Relaxed structures from a DFT study of Ga on Al's site in Al7BN8 (Cm)

They can include metastable forms and reference structures, such as a clean host or a free molecule. Learned potentials proposed many of the starting structures, and made any amorphous part.

A periodic cell (Al104B15GaN120, charge +3, atomic moments summing to 0.7 μB), relaxed in r2SCAN:
240
Lattice="9.7746 -9.1373 5.2844 -9.7746 -9.1373 -5.2844 4.8652 -9.1373 -10.5552" pbc="T T T"
N -1.513 -15.954 -13.61
Al 0.076 -19.774 -13.13
Al -4.826 -16.736 -13.112
Al 0.095 -13.606 -13.097
N -1.887 -19.674 -13.032
N 0.803 -21.307 -12.293
N 0.606 -18.212 -12.308
N -4.203 -15.221 -12.293
N 0.869 -15.147 -12.278
Al -2.396 -14.961 -12.242
B -2.584 -18.711 -12.05
N 2.969 -21.321 -10.682
N -1.941 -18.335 -10.717
N 2.98 -15.21 -10.674
N 3.148 -24.357 -10.552
Al -0.012 -18.273 -10.576
Al -4.895 -15.218 -10.563
N -1.748 -15.23 -10.569
N -1.914 -12.131 -10.638
Al 0.116 -21.326 -10.536
N 3.116 -18.273 -10.546
Al 0.135 -15.208 -10.537
N 3.14 -12.157 -10.528
Al -0.014 -12.143 -10.543
Al 2.477 -22.871 -9.654
N 0.593 -19.765 -9.656
Al 2.48 -19.762 -9.654
N 0.589 -16.774 -9.663
Al 2.485 -16.779 -9.66
N -4.28 -16.725 -9.66
Al -2.412 -16.714 -9.671
N -4.267 -13.725 -9.657
Al 2.488 -13.65 -9.653
Al 2.467 -10.678 -9.65
N 5.438 -25.914 -9.642
N 5.524 -22.822 -9.635
N 5.496 -19.824 -9.641
N 5.488 -16.725 -9.646
Al -2.385 -13.714 -9.638
N 0.603 -13.658 -9.645
N 5.496 -13.722 -9.641
N 0.603 -10.655 -9.629
N 5.504 -10.618 -9.643
Al 4.932 -22.831 -7.851
Al 0.073 -19.805 -7.868
Al 4.948 -19.764 -7.86
Al 4.945 -16.754 -7.871
Al 0.063 -16.736 -7.877
Al 9.829 -16.721 -7.862
Al -4.809 -13.689 -7.874
Al 0.069 -13.707 -7.867
Al 4.944 -13.698 -7.869
Al -4.807 -10.67 -7.876
Al 4.919 -10.707 -7.883
Al 0.062 -10.634 -7.861
N 3.038 -22.966 -7.811
N 7.92 -19.847 -7.793
Al 9.837 -19.763 -7.849
N 3.028 -19.666 -7.818
N 3.026 -16.873 -7.821
N -1.854 -16.63 -7.836
N 7.915 -16.6 -7.805
N -1.847 -13.828 -7.809
N 7.925 -13.838 -7.814
N 3.03 -13.566 -7.812
N -6.724 -10.773 -7.825
N 3.03 -10.776 -7.81
N -1.852 -10.516 -7.799
N 3.056 -7.492 -7.803
N 7.941 -22.482 -7.676
N 0.657 -21.317 -7.008
Al 2.497 -21.312 -6.992
N 5.699 -21.289 -7.012
N 10.451 -21.25 -6.963
B 7.351 -21.215 -6.951
N 0.817 -18.269 -7.036
B 2.447 -18.275 -7.028
N 5.535 -18.254 -6.998
Al 7.374 -18.228 -6.977
N 10.589 -18.242 -7.012
N -4.064 -15.225 -7.034
B -2.438 -15.222 -7.018
N 0.653 -15.226 -7.014
Al 2.492 -15.224 -7.021
N 5.701 -15.222 -7.026
B 7.332 -15.235 -7.009
N 10.42 -15.215 -6.989
Al 7.37 -12.264 -6.964
B -7.31 -12.184 -7.018
N -4.225 -12.176 -7.007
Al -2.385 -12.174 -6.994
N 0.818 -12.172 -7.025
B 2.442 -12.176 -7.017
N 5.538 -12.186 -6.996
N 5.741 -9.186 -6.995
N -4.063 -9.129 -7.039
B -2.417 -9.136 -7.014
N 0.659 -9.125 -7.003
Al 2.489 -9.135 -6.989
N 2.982 -18.281 -5.427
N 12.732 -18.261 -5.399
N -1.909 -15.23 -5.42
N 7.852 -15.223 -5.404
N -6.777 -12.19 -5.411
N 2.98 -12.166 -5.418
N -1.877 -9.162 -5.42
N 2.984 -6.089 -5.41
N 3.139 -21.319 -5.27
Al 5.016 -21.302 -5.259
Al 0.121 -18.273 -5.282
Al 4.882 -18.265 -5.286
Al 9.89 -18.252 -5.255
N 8.015 -18.249 -5.252
Al -0.017 -15.227 -5.305
N 3.132 -15.223 -5.292
Al 5.012 -15.225 -5.276
Al 9.751 -15.223 -5.278
Al -4.877 -12.194 -5.292
N -1.754 -12.187 -5.266
Al 0.117 -12.175 -5.275
Al 4.874 -12.185 -5.278
N -6.561 -9.193 -5.306
Al -4.658 -9.149 -5.274
Al 0.014 -9.149 -5.288
N 3.122 -9.138 -5.261
Al 0.151 -6.077 -5.268
N 8.008 -12.197 -5.248
Al 4.978 -9.142 -5.219
Al 2.484 -16.735 -4.466
Al 2.478 -13.716 -4.458
N 0.62 -19.809 -4.371
Al 2.5 -19.831 -4.39
N 5.494 -19.754 -4.362
Al -2.398 -16.776 -4.383
N 5.486 -16.761 -4.355
Al 7.374 -16.77 -4.366
N 0.614 -16.723 -4.379
N 10.385 -16.708 -4.352
Al 12.257 -16.707 -4.366
N -4.269 -13.684 -4.37
Al -2.395 -13.678 -4.388
N 0.608 -13.729 -4.379
N 5.485 -13.684 -4.354
Al 7.371 -13.69 -4.359
N 10.377 -13.731 -4.355
Al -7.268 -10.679 -4.383
N -4.274 -10.697 -4.352
Al -2.377 -10.702 -4.37
N 5.494 -10.691 -4.352
N 0.613 -10.642 -4.357
Al 2.487 -10.629 -4.365
Ga -7.371 -7.824 -4.429
N -4.101 -7.638 -4.397
Al -2.253 -7.603 -4.39
N 0.6 -7.637 -4.363
Al 2.487 -7.641 -4.372
N 0.621 -4.53 -4.365
Al 2.502 -4.527 -4.375
Al 7.374 -19.729 -4.349
Al 7.368 -10.746 -4.311
Al 0.049 -16.79 -2.616
Al 9.84 -16.752 -2.578
Al 4.975 -16.724 -2.582
N 3.012 -16.573 -2.564
N 3.007 -13.889 -2.565
Al -4.798 -13.713 -2.594
Al 0.043 -13.658 -2.615
Al 4.962 -13.724 -2.58
Al 9.842 -13.693 -2.577
Al 0.074 -10.663 -2.58
Al 4.95 -10.65 -2.57
Al 0.094 -7.596 -2.572
Al 4.959 -7.621 -2.584
Al -4.57 -7.512 -2.649
Al 0.109 -4.567 -2.58
N -1.841 -16.861 -2.535
N 7.916 -16.861 -2.517
N -1.851 -13.575 -2.535
N 7.914 -13.582 -2.517
N -1.851 -10.777 -2.523
N 7.926 -10.792 -2.507
N 3.039 -10.56 -2.522
N 3.043 -7.745 -2.536
N -1.829 -7.47 -2.514
N -1.8 -4.662 -2.505
N 3.048 -4.434 -2.531
B 2.334 -15.227 -2.228
Al 2.501 -18.287 -1.752
N 0.878 -15.228 -1.793
N 0.673 -18.262 -1.715
Al -2.388 -15.221 -1.717
N 5.507 -15.22 -1.663
Al 7.387 -15.221 -1.696
N 10.605 -15.225 -1.739
B 12.227 -15.22 -1.715
B -2.429 -12.175 -1.722
N 0.655 -12.188 -1.718
Al 2.485 -12.195 -1.699
N 5.698 -12.191 -1.734
B 7.343 -12.187 -1.711
Al -2.377 -9.125 -1.712
N 0.83 -9.139 -1.741
B 2.456 -9.136 -1.72
N 5.546 -9.136 -1.726
Al 7.385 -9.13 -1.708
N 0.679 -6.083 -1.719
Al 2.517 -6.091 -1.714
B -2.372 -6.038 -1.705
Al -2.355 -3.007 -1.699
N 0.844 -3.029 -1.741
N 7.875 -12.168 -0.123
N 2.992 -9.135 -0.136
Al 0.139 -15.197 -0.005
N 8.045 -15.204 0.021
Al 0.001 -12.173 0
N 3.154 -12.209 0.023
Al 5.041 -12.167 0.028
Al 9.781 -12.17 -0.005
Al 0.135 -9.135 0.016
Al 4.89 -9.125 -0.007
N 8.024 -9.125 0.014
Al 0.017 -6.085 -0.003
N 3.147 -6.095 0.009
Al 5.021 -6.091 0.01
Al 0.145 -3.045 0.011
Al 5.097 -15.239 0.114
Al 7.458 -13.709 0.94
Al 2.515 -10.661 0.91
N 5.505 -10.618 0.922
Al 7.388 -10.61 0.912
Al 2.504 -7.579 0.904
N 5.503 -7.633 0.917
Al 2.51 -4.614 0.9
N 3.344 -15.231 0.958
N 5.57 -13.68 0.967
Al 2.499 -13.517 1.118
Al 9.859 -10.645 2.688
N 7.947 -10.507 2.754
B 7.341 -9.12 3.553
Al 9.732 -9.165 5.256

A periodic cell (Al41B6GaN48, charge -2), relaxed in r2SCAN:
96
Lattice="9.7657 0 0.0055 4.8829 -9.1373 0.0027 -0.0177 0 -10.5579" pbc="T T T"
Al 4.889 -9.128 -10.553
N 8.02 -9.099 -10.521
Al 9.889 -9.129 -10.525
Al 9.697 -6.092 -10.507
N 12.906 -6.082 -10.536
Al 4.892 -3.053 -10.548
N 8.01 -3.074 -10.522
Al 9.884 -3.046 -10.526
N 5.455 -7.629 -9.64
N 10.412 -7.605 -9.642
Al 12.28 -7.58 -9.636
Al 7.438 -4.662 -9.588
Al 2.5 -4.596 -9.639
N 10.399 -4.575 -9.644
N 5.515 -4.549 -9.644
Al 7.376 -1.572 -9.639
Al 2.497 -1.46 -9.635
N 5.493 -1.547 -9.636
N 10.377 -1.493 -9.634
Ga 7.445 -7.446 -9.527
Al 4.983 -7.615 -7.852
Al 9.751 -7.576 -7.882
Al 4.995 -4.572 -7.862
Al 9.753 -4.616 -7.885
Al 9.823 -1.555 -7.852
Al 4.938 -1.492 -7.854
N 12.823 -7.478 -7.784
N 3.063 -4.71 -7.797
N 7.912 -1.581 -7.802
N 3.03 -1.471 -7.792
N 7.868 -4.245 -7.714
N 7.89 -7.966 -7.61
Al 7.46 -6.105 -7.172
N 10.413 -9.108 -6.996
Al 12.251 -9.102 -6.979
N 5.579 -6.093 -7.016
N 10.626 -6.094 -7.003
B 12.236 -6.095 -7.004
Al 2.485 -3.09 -6.986
N 10.408 -3.084 -7.004
N 5.679 -3.004 -7.003
B 7.335 -2.983 -6.983
N 0.796 -0.046 -6.994
B 2.451 -0.08 -6.941
N 12.774 -6.093 -5.388
N 7.86 -2.993 -5.38
Al 9.755 -9.134 -5.279
Al 4.91 -6.09 -5.308
N 8.019 -6.085 -5.332
Al 9.89 -6.091 -5.277
Al 9.757 -3.053 -5.285
Al 4.996 -3.03 -5.262
N 2.976 -0.062 -5.337
Al 0.115 -0.014 -5.256
N 12.888 -9.129 -5.24
N 3.12 -3.054 -5.246
N 5.5 -7.594 -4.38
Al 7.386 -7.584 -4.43
N 10.385 -7.632 -4.358
Al 12.263 -7.634 -4.362
Al 2.5 -4.55 -4.369
N 5.496 -4.583 -4.383
Al 7.38 -4.587 -4.446
N 10.389 -4.55 -4.36
Al 2.484 -1.577 -4.332
N 10.368 -1.56 -4.34
N 5.491 -1.491 -4.343
Al 7.372 -1.479 -4.345
Al 4.96 -7.62 -2.601
Al 9.837 -7.59 -2.58
N 7.923 -7.493 -2.597
N 7.924 -4.648 -2.626
Al 9.835 -4.582 -2.583
Al 4.959 -4.55 -2.602
Al 4.956 -1.528 -2.566
Al 9.839 -1.509 -2.564
N 12.809 -7.734 -2.519
N 3.043 -4.438 -2.524
N 3.038 -1.647 -2.495
N 7.923 -1.389 -2.501
N 5.689 -6.083 -1.79
B 7.351 -6.068 -1.823
N 5.552 -9.126 -1.722
Al 7.396 -9.097 -1.688
N 10.594 -9.13 -1.733
N 10.428 -6.086 -1.701
Al 12.266 -6.086 -1.69
Al 7.395 -3.067 -1.698
B 2.467 -3.034 -1.703
N 5.551 -3.046 -1.719
N 10.593 -3.043 -1.73
B 7.349 -0.003 -1.706
N 7.866 -6.014 -0.39
N 3.003 -3.034 -0.12
N 7.884 -0.008 -0.126
Al 5.046 -6.085 0.003

A periodic cell (Al104B15GaN120, charge -2), relaxed in r2SCAN:
240
Lattice="9.7746 -9.1373 5.2844 -9.7746 -9.1373 -5.2844 4.8652 -9.1373 -10.5552" pbc="T T T"
Al -0.03 -16.724 -13.158
Al -0.031 -13.74 -13.162
Al 0.056 -22.848 -13.139
Al 0.045 -19.775 -13.138
N -1.862 -19.747 -13.067
Al -4.804 -16.746 -13.13
N -1.889 -17.097 -12.874
Al -2.331 -15.237 -12.434
N 0.807 -21.316 -12.294
N 0.636 -18.26 -12.281
N -4.212 -15.227 -12.291
N 0.835 -15.227 -12.285
B -2.444 -18.334 -12.21
N 2.976 -21.317 -10.684
N 2.977 -15.225 -10.673
N -1.93 -18.333 -10.595
Al -0.032 -18.279 -10.567
Al -4.871 -15.225 -10.585
N -1.769 -15.222 -10.587
Al 0.1 -15.226 -10.557
Al -0.033 -12.177 -10.573
N -1.928 -12.134 -10.636
N 3.124 -24.356 -10.549
Al 0.115 -21.32 -10.536
N 3.122 -18.27 -10.544
N 3.119 -12.18 -10.548
Al 2.487 -19.764 -9.656
Al 2.472 -16.78 -9.661
Al -2.398 -16.714 -9.684
Al -2.4 -13.734 -9.688
Al 2.474 -13.67 -9.662
Al 2.483 -10.686 -9.661
N 5.433 -25.9 -9.634
Al 2.5 -22.871 -9.645
N 5.498 -22.821 -9.638
N 0.607 -19.775 -9.64
N 5.48 -19.817 -9.635
N 0.592 -16.776 -9.646
N -4.284 -16.726 -9.646
N 5.487 -16.723 -9.639
N -4.285 -13.722 -9.649
N 0.594 -13.675 -9.648
N 5.487 -13.723 -9.64
N 0.603 -10.679 -9.648
N 5.479 -10.629 -9.633
Al 4.986 -22.847 -7.857
Al 0.065 -19.813 -7.864
Al 4.942 -19.769 -7.857
Al 9.816 -19.813 -7.858
Al 4.937 -16.754 -7.865
Al 0.052 -16.736 -7.874
Al 9.83 -16.739 -7.856
Al -4.815 -13.685 -7.872
Al 0.051 -13.71 -7.876
Al 4.938 -13.694 -7.865
Al -4.829 -10.652 -7.854
Al 4.941 -10.679 -7.854
Al 0.063 -10.638 -7.871
N 3.044 -22.963 -7.798
N 7.908 -19.848 -7.794
N 3.023 -19.663 -7.807
N 3.02 -16.873 -7.816
N -1.864 -16.618 -7.813
N 7.912 -16.608 -7.799
N -1.864 -13.827 -7.817
N 7.913 -13.845 -7.798
N 3.021 -13.576 -7.818
N -6.744 -10.765 -7.795
N 3.021 -10.784 -7.813
N -1.854 -10.518 -7.798
N 3.034 -7.485 -7.791
N 7.861 -22.518 -7.696
N 0.659 -21.319 -6.994
Al 2.504 -21.319 -6.983
N 5.669 -21.277 -6.998
B 7.325 -21.269 -6.977
N 10.4 -21.337 -7.007
N 0.804 -18.271 -7.026
B 2.44 -18.276 -7.011
N 5.527 -18.253 -6.991
N 10.578 -18.273 -7.014
Al 7.371 -18.243 -6.975
N -4.074 -15.222 -7.025
B -2.443 -15.224 -7.016
N 0.64 -15.223 -7.011
Al 2.481 -15.224 -7.009
N 5.695 -15.225 -7.021
B 7.335 -15.225 -7.007
N 10.419 -15.225 -6.995
B -7.321 -12.161 -6.999
N -4.236 -12.173 -7.004
Al -2.396 -12.174 -6.999
N 0.804 -12.175 -7.031
B 2.44 -12.168 -7.016
N 5.527 -12.197 -6.991
Al 7.371 -12.212 -6.972
N 5.663 -9.177 -6.985
N -4.066 -9.125 -7.018
B -2.436 -9.127 -6.995
N 0.656 -9.134 -6.998
Al 2.5 -9.133 -6.982
N 2.967 -18.272 -5.42
N 12.743 -18.271 -5.404
N -1.921 -15.223 -5.409
N 7.865 -15.227 -5.398
N -6.797 -12.163 -5.405
N 2.966 -12.169 -5.43
N -1.898 -9.13 -5.404
N 2.991 -6.085 -5.402
Al 5.003 -21.302 -5.252
Al 0.114 -18.274 -5.269
Al 4.868 -18.259 -5.276
Al 9.892 -18.264 -5.254
Al -0.022 -15.223 -5.296
N 3.121 -15.221 -5.288
Al 5 -15.224 -5.264
Al 9.768 -15.225 -5.273
Al -4.899 -12.169 -5.285
N -1.763 -12.173 -5.27
Al 0.112 -12.171 -5.274
Al 4.867 -12.19 -5.277
Al -4.772 -9.121 -5.255
Al -0.004 -9.128 -5.28
Al 0.128 -6.086 -5.256
N 3.125 -21.306 -5.249
N 8.012 -18.252 -5.247
N 8.01 -12.201 -5.242
N -6.636 -9.098 -5.247
N 3.121 -9.139 -5.248
Al 4.999 -9.148 -5.244
N 0.606 -19.814 -4.36
Al 2.488 -19.816 -4.36
Al -2.4 -16.782 -4.376
N 5.495 -16.763 -4.359
Al 7.374 -16.768 -4.356
N 0.595 -16.722 -4.385
Al 2.479 -16.718 -4.402
N 10.391 -16.72 -4.352
Al 12.283 -16.71 -4.362
N -4.283 -13.674 -4.368
Al -2.4 -13.663 -4.379
N 0.594 -13.721 -4.389
Al 2.475 -13.718 -4.416
N 5.496 -13.685 -4.36
Al 7.373 -13.686 -4.356
N 10.386 -13.729 -4.351
N -4.275 -10.681 -4.365
Al -2.399 -10.679 -4.373
Al -7.274 -10.584 -4.351
N 0.606 -10.632 -4.362
Al 2.486 -10.629 -4.362
N -4.254 -7.6 -4.367
Al -2.398 -7.575 -4.364
N 0.622 -7.633 -4.36
Al 2.502 -7.638 -4.37
N 0.623 -4.539 -4.359
Al 2.504 -4.532 -4.368
N 5.479 -19.75 -4.347
Al 7.364 -19.739 -4.35
N 5.475 -10.702 -4.342
Al 7.361 -10.725 -4.328
Ga -7.213 -7.442 -4.249
Al 0.063 -16.756 -2.599
Al 9.847 -16.755 -2.574
Al 4.944 -16.724 -2.576
N 3.031 -16.636 -2.596
N 3.03 -13.778 -2.619
Al 0.06 -13.681 -2.604
Al 4.943 -13.719 -2.579
Al 9.843 -13.693 -2.573
Al 0.069 -10.668 -2.581
Al 4.944 -10.655 -2.567
Al 0.077 -7.597 -2.583
Al 4.959 -7.621 -2.587
Al 0.076 -4.573 -2.582
N -1.855 -16.875 -2.536
N 7.927 -16.864 -2.515
N -1.856 -13.569 -2.539
N 7.925 -13.584 -2.513
N -1.847 -10.777 -2.53
N 7.921 -10.8 -2.499
N 3.03 -10.532 -2.513
N 3.043 -7.732 -2.523
N -1.828 -7.485 -2.526
N -1.831 -4.689 -2.527
N 3.044 -4.435 -2.522
N 0.786 -15.215 -1.797
B 2.454 -15.191 -1.814
N 0.654 -18.26 -1.725
Al 2.498 -18.228 -1.684
Al -2.377 -15.221 -1.713
N 5.536 -15.222 -1.701
Al 7.37 -15.224 -1.685
N 10.596 -15.223 -1.729
B 12.233 -15.226 -1.715
B -2.43 -12.175 -1.725
N 0.655 -12.18 -1.725
Al 2.498 -12.2 -1.691
N 5.704 -12.183 -1.73
B 7.337 -12.184 -1.703
Al -2.397 -9.122 -1.715
N 0.824 -9.133 -1.741
B 2.454 -9.142 -1.718
N 5.54 -9.134 -1.719
Al 7.38 -9.135 -1.711
B -2.431 -6.088 -1.724
N 0.667 -6.085 -1.718
Al 2.506 -6.084 -1.708
Al -2.403 -3.054 -1.718
N 0.824 -3.036 -1.741
N 2.966 -15.144 -0.394
N 7.875 -12.182 -0.114
N 2.98 -9.138 -0.124
Al 0.015 -18.259 0.002
Al 0.156 -15.218 -0.002
Al 4.811 -15.228 0.044
N 8.032 -15.223 0.031
Al 0.023 -12.194 0.005
N 3.127 -12.209 0.04
Al 4.997 -12.189 0.03
Al 9.77 -12.181 0.007
Al 0.134 -9.136 0.016
Al 4.876 -9.137 -0.001
N 8.012 -9.136 0.019
Al 0.003 -6.086 -0.002
N 3.136 -6.084 0.021
Al 5.011 -6.085 0.017
Al 0.134 -3.034 0.017
N 5.511 -13.714 0.916
Al 7.371 -13.737 0.921
Al 2.5 -10.712 0.923
N 5.497 -10.629 0.916
Al 7.375 -10.631 0.912
Al 2.502 -7.582 0.91
N 5.493 -7.634 0.916
Al 2.502 -4.586 0.91
Al 2.556 -13.801 0.977
Al 9.843 -10.637 2.706
N 7.924 -10.535 2.756
B 7.343 -9.136 3.559

A periodic cell (Al41B6GaN48, charge +3, net moment 1 μB), relaxed in HSE06:
96
Lattice="9.7657 0 0.0055 4.8829 -9.1373 0.0027 -0.0177 0 -10.5579" pbc="T T T"
Al 9.939 -6.128 -10.456
N 8.009 -3.09 -10.535
Al 9.893 -3.073 -10.538
Ga 7.234 -7.864 -9.696
N 10.525 -7.657 -9.673
Al 12.362 -7.622 -9.668
Al 2.473 -1.563 -9.657
Al 7.358 -1.561 -9.651
N 5.404 -7.664 -9.643
N 8.188 -6.113 -9.593
Al 2.527 -4.614 -9.637
N 5.509 -4.566 -9.639
N 10.418 -4.577 -9.595
N 5.469 -1.58 -9.627
N 10.368 -1.511 -9.637
Al 7.345 -4.392 -9.444
N 8.241 -6.815 -8.35
Al 10.048 -7.525 -7.928
Al 4.941 -4.564 -7.852
Al 9.789 -1.555 -7.872
Al 4.938 -7.606 -7.82
N 12.809 -7.479 -7.784
N 3.053 -4.709 -7.795
Al 9.843 -4.511 -7.825
N 7.887 -1.585 -7.797
Al 4.946 -1.496 -7.847
N 2.988 -1.399 -7.756
N 7.912 -4.21 -7.681
N 10.358 -9.075 -7.022
Al 12.228 -9.11 -6.974
N 5.56 -6.091 -7.009
B 12.246 -6.064 -6.977
N 10.637 -6.034 -7.001
Al 7.358 -5.832 -6.978
Al 2.487 -3.116 -6.956
N 5.682 -3.015 -7.006
B 7.336 -2.955 -6.955
N 10.426 -3.016 -6.967
N 0.852 -0.048 -6.999
B 2.29 -0.453 -6.777
N 12.737 -6.097 -5.401
N 7.844 -3.001 -5.37
N 2.936 -0.084 -5.449
Al 4.861 -6.094 -5.286
N 8.009 -6.109 -5.311
Al 9.893 -6.095 -5.268
Al 4.992 -3.045 -5.256
Al 9.741 -3.04 -5.258
Al 4.864 -0.013 -5.294
N 7.975 -0.001 -5.256
N 3.116 -3.074 -5.244
Al 0.068 -0.022 -5.232
Al 7.331 -7.617 -4.484
N 5.471 -7.604 -4.382
N 10.334 -7.647 -4.366
Al 12.226 -7.648 -4.373
Al 2.467 -4.559 -4.366
N 5.491 -4.603 -4.374
Al 7.365 -4.58 -4.428
N 5.463 -1.496 -4.364
N 10.347 -4.556 -4.35
Al 2.468 -1.629 -4.32
N 10.364 -1.551 -4.338
Al 7.343 -1.48 -4.344
Al 4.913 -7.674 -2.609
Al 9.831 -7.613 -2.587
N 7.87 -7.464 -2.59
N 7.879 -4.785 -2.558
Al 9.833 -4.611 -2.576
Al 4.918 -4.545 -2.61
Al 4.949 -1.553 -2.586
Al 9.816 -1.541 -2.571
N 12.774 -7.761 -2.526
N 3.009 -4.46 -2.521
N 3.029 -1.683 -2.511
N 7.9 -1.421 -2.51
B 7.201 -6.12 -2.24
N 5.754 -6.118 -1.799
Al 2.483 -0.036 -1.752
N 5.696 -0.017 -1.763
N 10.376 -6.113 -1.671
Al 12.245 -6.113 -1.708
B 2.443 -3.082 -1.723
N 5.533 -3.071 -1.724
Al 7.36 -3.079 -1.699
N 10.575 -3.074 -1.734
N 0.658 -0.015 -1.727
B 7.327 -0.032 -1.739
N 7.864 -0.046 -0.159
N 2.987 -3.076 -0.13
Al 5.026 -6.077 -0.013
N 12.935 -6.098 0
Al 4.883 -3.063 -0.011
N 3.194 -0.077 -0.024
Al 9.726 -0.067 -0.035
Al 5.096 -0.03 0.004

A periodic cell (Al41B6GaN48, charge +2), relaxed in HSE06:
96
Lattice="9.7657 0 0.0055 4.8829 -9.1373 0.0027 -0.0177 0 -10.5579" pbc="T T T"
N 8.012 -3.096 -10.536
Al 9.899 -3.076 -10.526
Al 5.059 -0.013 -10.541
Al 9.884 -6.108 -10.419
Ga 7.248 -7.805 -9.69
N 10.536 -7.645 -9.67
Al 12.37 -7.613 -9.661
N 8.128 -6.141 -9.741
Al 7.356 -1.569 -9.652
Al 2.476 -1.544 -9.662
N 5.386 -7.676 -9.645
Al 2.538 -4.611 -9.636
N 5.513 -4.556 -9.64
N 10.449 -4.562 -9.588
N 5.47 -1.571 -9.625
N 10.369 -1.51 -9.636
Al 7.372 -4.451 -9.47
N 8.218 -6.92 -8.315
Al 9.992 -7.497 -7.936
Al 4.958 -4.564 -7.855
Al 9.788 -1.562 -7.873
Al 4.954 -7.606 -7.83
N 12.824 -7.476 -7.774
N 3.071 -4.705 -7.791
Al 9.839 -4.531 -7.836
N 7.887 -1.583 -7.797
Al 4.946 -1.484 -7.847
N 2.987 -1.407 -7.752
N 7.91 -4.217 -7.691
N 10.354 -9.061 -7.023
Al 12.221 -9.098 -6.98
N 5.568 -6.09 -7.006
B 12.249 -6.066 -6.971
N 10.662 -6.034 -6.994
Al 7.384 -5.876 -7.023
Al 2.484 -3.122 -6.959
N 5.681 -3.008 -7.004
B 7.334 -2.964 -6.967
N 10.421 -3.027 -6.969
N 0.848 -0.058 -6.993
B 2.289 -0.453 -6.781
N 12.747 -6.096 -5.385
N 7.847 -3.003 -5.37
N 2.938 -0.086 -5.446
Al 4.868 -6.094 -5.291
N 8.012 -6.11 -5.322
Al 9.898 -6.095 -5.274
Al 4.992 -3.044 -5.257
Al 9.744 -3.045 -5.26
Al 4.867 -0.005 -5.296
N 7.972 0 -5.255
N 3.116 -3.075 -5.243
Al 0.065 -0.023 -5.234
Al 7.336 -7.614 -4.488
N 5.475 -7.606 -4.381
N 10.336 -7.642 -4.356
Al 12.228 -7.647 -4.366
Al 2.47 -4.56 -4.36
N 5.492 -4.601 -4.373
Al 7.366 -4.586 -4.442
N 5.462 -1.492 -4.364
N 10.349 -4.557 -4.343
Al 2.467 -1.629 -4.321
N 10.362 -1.553 -4.338
Al 7.342 -1.482 -4.346
Al 4.91 -7.671 -2.607
Al 9.828 -7.605 -2.574
N 7.867 -7.463 -2.595
N 7.877 -4.781 -2.565
Al 9.832 -4.614 -2.567
Al 4.917 -4.545 -2.607
Al 4.947 -1.547 -2.582
Al 9.816 -1.539 -2.568
N 12.771 -7.757 -2.52
N 3.009 -4.459 -2.516
N 3.028 -1.677 -2.516
N 7.9 -1.424 -2.513
B 7.2 -6.118 -2.238
N 5.75 -6.116 -1.805
N 5.692 -0.013 -1.755
N 10.369 -6.107 -1.651
Al 12.236 -6.11 -1.689
B 2.445 -3.076 -1.714
N 5.532 -3.068 -1.725
Al 7.36 -3.08 -1.696
N 10.574 -3.07 -1.731
N 0.654 -0.013 -1.728
Al 2.484 -0.031 -1.738
B 7.321 -0.031 -1.727
N 7.863 -0.05 -0.16
N 2.994 -3.067 -0.133
Al 5.045 -6.085 0
N 12.95 -6.092 0.001
Al 4.887 -3.058 -0.005
N 3.179 -0.07 -0.022
Al 9.728 -0.059 -0.027

A periodic cell (Al41B6GaN48, charge +1, net moment 1 μB), relaxed in HSE06:
96
Lattice="9.7657 0 0.0055 4.8829 -9.1373 0.0027 -0.0177 0 -10.5579" pbc="T T T"
Al 4.858 -3.051 -10.554
Al 4.992 -6.082 -10.544
N 12.893 -6.085 -10.541
Al 9.882 -3.05 -10.535
N 8.006 -3.027 -10.54
N 3.144 -0.034 -10.542
Al 5.025 -0.001 -10.543
Ga 7.352 -7.591 -9.758
N 10.426 -7.583 -9.679
Al 12.295 -7.588 -9.664
Al 7.372 -4.514 -9.661
N 5.433 -7.647 -9.629
Al 2.48 -4.612 -9.646
N 10.362 -4.598 -9.629
N 5.494 -4.548 -9.636
N 5.461 -1.552 -9.62
Al 7.349 -1.552 -9.648
Al 2.467 -1.496 -9.639
N 10.362 -1.501 -9.623
N 8.127 -7.243 -8.036
Al 9.98 -7.554 -7.897
Al 4.956 -4.584 -7.863
Al 9.827 -4.556 -7.856
Al 9.791 -1.573 -7.866
Al 4.963 -7.617 -7.839
N 12.808 -7.498 -7.787
N 3.048 -4.719 -7.798
N 7.908 -4.346 -7.801
N 7.889 -1.632 -7.795
Al 4.947 -1.509 -7.842
N 2.991 -1.415 -7.728
N 10.388 -9.109 -7.009
Al 12.244 -9.132 -6.975
N 5.545 -6.101 -6.987
N 10.638 -6.057 -6.998
B 12.239 -6.08 -6.975
Al 7.367 -5.931 -6.961
Al 2.482 -3.131 -6.955
N 10.416 -3.054 -6.983
N 5.69 -3.041 -7.01
B 7.325 -3.016 -7.003
N 0.848 -0.07 -6.977
B 2.3 -0.443 -6.76
N 12.747 -6.104 -5.39
N 7.846 -3.045 -5.406
N 2.941 -0.078 -5.421
Al 4.873 -6.1 -5.267
N 8.013 -6.1 -5.261
Al 9.897 -6.098 -5.258
Al 5.007 -3.061 -5.251
Al 9.744 -3.059 -5.268
Al 4.869 -0.019 -5.289
N 7.995 -0.009 -5.255
N 3.125 -3.075 -5.242
Al 0.091 -0.017 -5.214
N 10.353 -7.658 -4.369
Al 12.244 -7.657 -4.358
N 5.488 -7.604 -4.358
Al 7.359 -7.59 -4.375
N 5.494 -4.605 -4.355
Al 7.374 -4.601 -4.36
N 10.374 -4.552 -4.356
N 5.478 -1.505 -4.362
Al 7.361 -1.5 -4.36
Al 2.49 -4.561 -4.347
Al 2.477 -1.626 -4.306
N 10.367 -1.567 -4.338
Al 4.958 -7.631 -2.572
Al 9.836 -7.611 -2.582
Al 4.956 -4.559 -2.574
Al 9.839 -4.584 -2.579
Al 4.961 -1.542 -2.574
Al 9.829 -1.52 -2.559
N 12.803 -7.754 -2.519
N 7.918 -7.498 -2.535
N 7.92 -4.691 -2.535
N 3.038 -4.439 -2.508
N 3.041 -1.672 -2.499
N 7.914 -1.394 -2.522
N 5.713 -6.094 -1.74
B 7.344 -6.066 -1.75
N 10.435 -6.097 -1.735
Al 12.27 -6.099 -1.705
B 2.453 -3.061 -1.708
N 10.595 -3.053 -1.727
N 5.544 -3.05 -1.708
Al 7.383 -3.044 -1.705
N 0.667 -0.007 -1.712
Al 2.506 -0.013 -1.711
N 5.714 -0.006 -1.745
B 7.337 -0.007 -1.729
N 7.889 -6.02 -0.214
N 2.975 -3.051 -0.105
N 7.862 -0.014 -0.136
Al 9.788 -6.088 -0.02
Al 9.752 -0.018 -0.002
